Relaxed structures: P63mc ZnO(11-20) on Fd-3m Si(110)

2 cells of ZnO(11-20) on 3 of Si(110), with [0001] along [001]; the film is strained by +4.4% and +2.9% in the plane and −3.6% along its normal. The learned potential PET-MAD placed the film on the substrate, for up to three pairs of terminations. DFT then relaxed up to 6 Å on each side of the interface, with the rest of the substrate held and the rest of the film rigid, and the same atoms of each slab alone.

The interface (6 H, 56 O, 72 Si and 56 Zn atoms), relaxed in r2SCAN+rVV10:
190
Lattice="0 5.431 0 -11.5209 0 0 0 0 57.6" pbc="T T F"
H -11.513 2.223 6.593
H -7.673 2.223 6.593
H -3.832 2.223 6.593
H -9.589 4.58 6.593
H -5.749 4.58 6.593
H -1.909 4.58 6.593
Si -9.593 0.02 7.808
Si -5.753 0.02 7.808
Si -1.913 0.02 7.808
Si -11.513 1.355 7.81
Si -7.672 1.355 7.81
Si -3.832 1.355 7.81
Si -11.515 2.723 9.709
Si -7.675 2.723 9.709
Si -3.834 2.723 9.709
Si -9.594 4.077 9.708
Si -5.754 4.077 9.708
Si -1.914 4.077 9.708
Si -9.599 0.004 11.623
Si -5.758 0.004 11.623
Si -1.918 0.004 11.623
Si -11.517 1.359 11.621
Si -7.677 1.359 11.621
Si -3.836 1.359 11.621
Si -7.681 2.716 13.536
Si -3.84 2.716 13.536
Si 0 2.716 13.536
Si -9.601 4.073 13.536
Si -5.76 4.073 13.536
Si -1.92 4.073 13.536
Si -9.601 0 15.456
Si -5.76 0 15.456
Si -1.92 0 15.456
Si -7.681 1.358 15.456
Si -3.84 1.358 15.456
Si 0 1.358 15.456
Si -7.681 2.716 17.376
Si -3.84 2.716 17.376
Si 0 2.716 17.376
Si -9.601 4.073 17.376
Si -5.76 4.073 17.376
Si -1.92 4.073 17.376
Si -9.601 0 19.297
Si -5.76 0 19.297
Si -1.92 0 19.297
Si -7.681 1.358 19.297
Si -3.84 1.358 19.297
Si 0 1.358 19.297
Si -7.681 2.716 21.217
Si -3.84 2.716 21.217
Si 0 2.716 21.217
Si -9.601 4.073 21.217
Si -5.76 4.073 21.217
Si -1.92 4.073 21.217
Si -9.601 0 23.137
Si -5.76 0 23.137
Si -1.92 0 23.137
Si -7.681 1.358 23.137
Si -3.84 1.358 23.137
Si 0 1.358 23.137
Si -11.515 2.721 25.045
Si -1.931 4.057 25.036
Si -7.669 2.705 25.077
Si -3.863 2.704 25.077
Si -9.591 4.08 25.063
Si -5.763 4.068 25.074
Si -1.954 0.034 26.9
Si -9.573 0.034 26.963
Si -7.627 1.345 27.012
Si -3.887 1.337 27.013
Si -0.009 1.369 26.954
Si -5.761 5.341 27.062
Si -0.031 2.843 28.766
Si -9.574 4.084 28.838
Si -1.963 4.13 28.791
Si -7.748 2.655 28.969
Si -3.782 2.673 28.963
Si -5.749 4.017 29.085
O -7.822 1.659 30.323
O -3.699 1.792 30.437
O -5.577 4.951 30.485
Zn -2.739 5.428 30.525
Zn -5.737 1.457 30.741
Zn -11.472 1.923 30.8
Zn -9.14 5.27 30.761
O -10.675 0.538 31.716
Zn -6.266 4.391 32.322
O -2.345 0.027 32.42
Zn -8.064 1.776 32.41
O -6.178 2.435 32.362
O -0.665 2.789 32.447
O -8.039 5.2 32.415
Zn -2.418 1.995 32.462
Zn -0.428 4.718 32.478
Zn -11.015 1.763 33.81
O -9.143 2.523 33.824
O -5.273 5.208 33.841
Zn -9.172 4.548 33.906
Zn -3.397 4.59 33.883
Zn -5.262 1.769 33.966
O -3.457 2.592 33.952
O -10.996 5.22 34.157
O -0.531 2.468 35.439
Zn -6.287 4.518 35.448
Zn -8.193 1.798 35.459
Zn -2.382 1.802 35.489
O -6.318 2.508 35.461
Zn -0.575 4.453 35.537
O -8.133 5.229 35.48
O -2.42 5.234 35.473
Zn -11.059 1.796 37.02
Zn -5.299 1.796 37.02
O -9.193 2.501 37.02
O -3.433 2.501 37.02
Zn -9.181 4.511 37.021
Zn -3.421 4.511 37.021
O -11.044 5.215 37.021
O -5.283 5.215 37.021
Zn -8.179 1.796 38.578
Zn -2.419 1.796 38.578
O -6.313 2.501 38.578
O -0.552 2.501 38.578
Zn -6.301 4.511 38.579
Zn -0.541 4.511 38.579
O -8.164 5.215 38.58
O -2.403 5.215 38.58
Zn -11.059 1.796 40.136
Zn -5.299 1.796 40.136
O -9.193 2.501 40.136
O -3.433 2.501 40.136
Zn -9.181 4.511 40.137
Zn -3.421 4.511 40.137
O -11.044 5.215 40.138
O -5.283 5.215 40.138
Zn -8.179 1.796 41.695
Zn -2.419 1.796 41.695
O -6.313 2.501 41.694
O -0.552 2.501 41.694
Zn -6.301 4.511 41.695
Zn -0.541 4.511 41.695
O -8.164 5.215 41.696
O -2.403 5.215 41.696
Zn -11.059 1.796 43.252
Zn -5.299 1.796 43.252
O -9.193 2.501 43.252
O -3.433 2.501 43.252
Zn -9.181 4.511 43.253
Zn -3.421 4.511 43.253
O -11.044 5.215 43.254
O -5.283 5.215 43.254
Zn -8.179 1.796 44.811
Zn -2.419 1.796 44.811
O -6.313 2.501 44.81
O -0.552 2.501 44.81
Zn -6.301 4.511 44.811
Zn -0.541 4.511 44.811
O -8.164 5.215 44.812
O -2.403 5.215 44.812
Zn -11.059 1.796 46.369
Zn -5.299 1.796 46.369
O -9.193 2.501 46.368
O -3.433 2.501 46.368
Zn -9.181 4.511 46.37
Zn -3.421 4.511 46.37
O -11.044 5.215 46.37
O -5.283 5.215 46.37
Zn -8.163 1.78 47.89
Zn -2.402 1.78 47.89
O -6.303 2.491 47.926
O -0.542 2.491 47.926
Zn -6.315 4.496 47.892
Zn -0.554 4.496 47.892
O -8.175 5.205 47.927
O -2.414 5.205 47.927
Zn -11.016 1.783 49.534
Zn -5.255 1.783 49.534
O -9.172 2.496 49.487
O -3.412 2.496 49.487
Zn -9.222 4.498 49.534
Zn -3.461 4.498 49.534
O -11.065 5.211 49.489
O -5.304 5.211 49.489
Zn -7.941 1.639 50.749
Zn -2.18 1.639 50.749
Zn -6.536 4.356 50.753
Zn -0.776 4.356 50.753
O -6.309 2.525 50.989
O -0.548 2.525 50.989
O -8.169 5.239 50.989
O -2.409 5.239 50.989

The strained slab of P63mc ZnO(11-20) alone (56 O and 56 Zn atoms), relaxed in r2SCAN+rVV10:
112
Lattice="0 5.431 0 -11.5209 0 0 0 0 33.6" pbc="T T F"
O -9.197 2.562 6.73
O -3.437 2.562 6.73
O -11.057 5.277 6.73
O -5.296 5.277 6.73
Zn -10.829 1.677 6.971
Zn -5.068 1.677 6.971
Zn -9.424 4.393 6.966
Zn -3.663 4.393 6.966
Zn -8.145 1.819 8.184
Zn -2.384 1.819 8.184
O -6.301 2.532 8.233
O -0.54 2.532 8.233
Zn -6.349 4.535 8.184
Zn -0.588 4.535 8.184
O -8.193 5.247 8.232
O -2.432 5.247 8.232
Zn -11.053 1.816 9.831
Zn -5.292 1.816 9.831
O -9.192 2.527 9.791
O -3.432 2.527 9.791
Zn -9.201 4.532 9.829
Zn -3.441 4.532 9.829
O -11.062 5.241 9.791
O -5.301 5.241 9.791
Zn -8.185 1.823 11.343
Zn -2.425 1.823 11.343
Zn -6.309 4.54 11.344
Zn -0.549 4.54 11.344
O -6.327 2.535 11.354
O -0.567 2.535 11.354
O -8.167 5.249 11.354
O -2.407 5.249 11.354
Zn -11.068 1.824 12.901
Zn -5.307 1.824 12.901
O -9.202 2.529 12.901
O -3.441 2.529 12.901
Zn -9.19 4.54 12.902
Zn -3.429 4.54 12.902
O -11.052 5.244 12.902
O -5.292 5.244 12.902
Zn -8.188 1.824 14.459
Zn -2.427 1.824 14.459
O -6.321 2.529 14.459
O -0.561 2.529 14.459
Zn -6.31 4.54 14.46
Zn -0.549 4.54 14.46
O -8.172 5.244 14.46
O -2.412 5.244 14.46
Zn -11.068 1.824 16.017
Zn -5.307 1.824 16.017
O -9.202 2.529 16.017
O -3.441 2.529 16.017
Zn -9.19 4.54 16.018
Zn -3.429 4.54 16.018
O -11.052 5.244 16.018
O -5.292 5.244 16.018
Zn -8.188 1.824 17.576
Zn -2.427 1.824 17.576
O -6.321 2.529 17.575
O -0.561 2.529 17.575
Zn -6.31 4.54 17.576
Zn -0.549 4.54 17.576
O -8.172 5.244 17.577
O -2.412 5.244 17.577
Zn -11.068 1.824 19.134
Zn -5.307 1.824 19.134
O -9.202 2.529 19.133
O -3.441 2.529 19.133
Zn -9.19 4.54 19.134
Zn -3.429 4.54 19.134
O -11.052 5.244 19.135
O -5.292 5.244 19.135
Zn -8.188 1.824 20.692
Zn -2.427 1.824 20.692
O -6.321 2.529 20.691
O -0.561 2.529 20.691
Zn -6.31 4.54 20.692
Zn -0.549 4.54 20.692
O -8.172 5.244 20.693
O -2.412 5.244 20.693
Zn -11.068 1.824 22.25
Zn -5.307 1.824 22.25
O -9.202 2.529 22.249
O -3.441 2.529 22.249
Zn -9.19 4.54 22.25
Zn -3.429 4.54 22.25
O -11.052 5.244 22.251
O -5.292 5.244 22.251
Zn -8.171 1.808 23.771
Zn -2.411 1.808 23.771
O -6.311 2.52 23.807
O -0.551 2.52 23.807
Zn -6.323 4.525 23.773
Zn -0.563 4.525 23.773
O -8.184 5.234 23.808
O -2.423 5.234 23.808
Zn -11.025 1.811 25.415
Zn -5.264 1.811 25.415
O -9.181 2.525 25.368
O -3.42 2.525 25.368
Zn -9.23 4.527 25.415
Zn -3.47 4.527 25.415
O -11.073 5.239 25.369
O -5.313 5.239 25.369
Zn -7.95 1.668 26.63
Zn -2.189 1.668 26.63
Zn -6.545 4.384 26.634
Zn -0.784 4.384 26.634
O -6.317 2.553 26.87
O -0.557 2.553 26.87
O -8.178 5.268 26.87
O -2.417 5.268 26.87
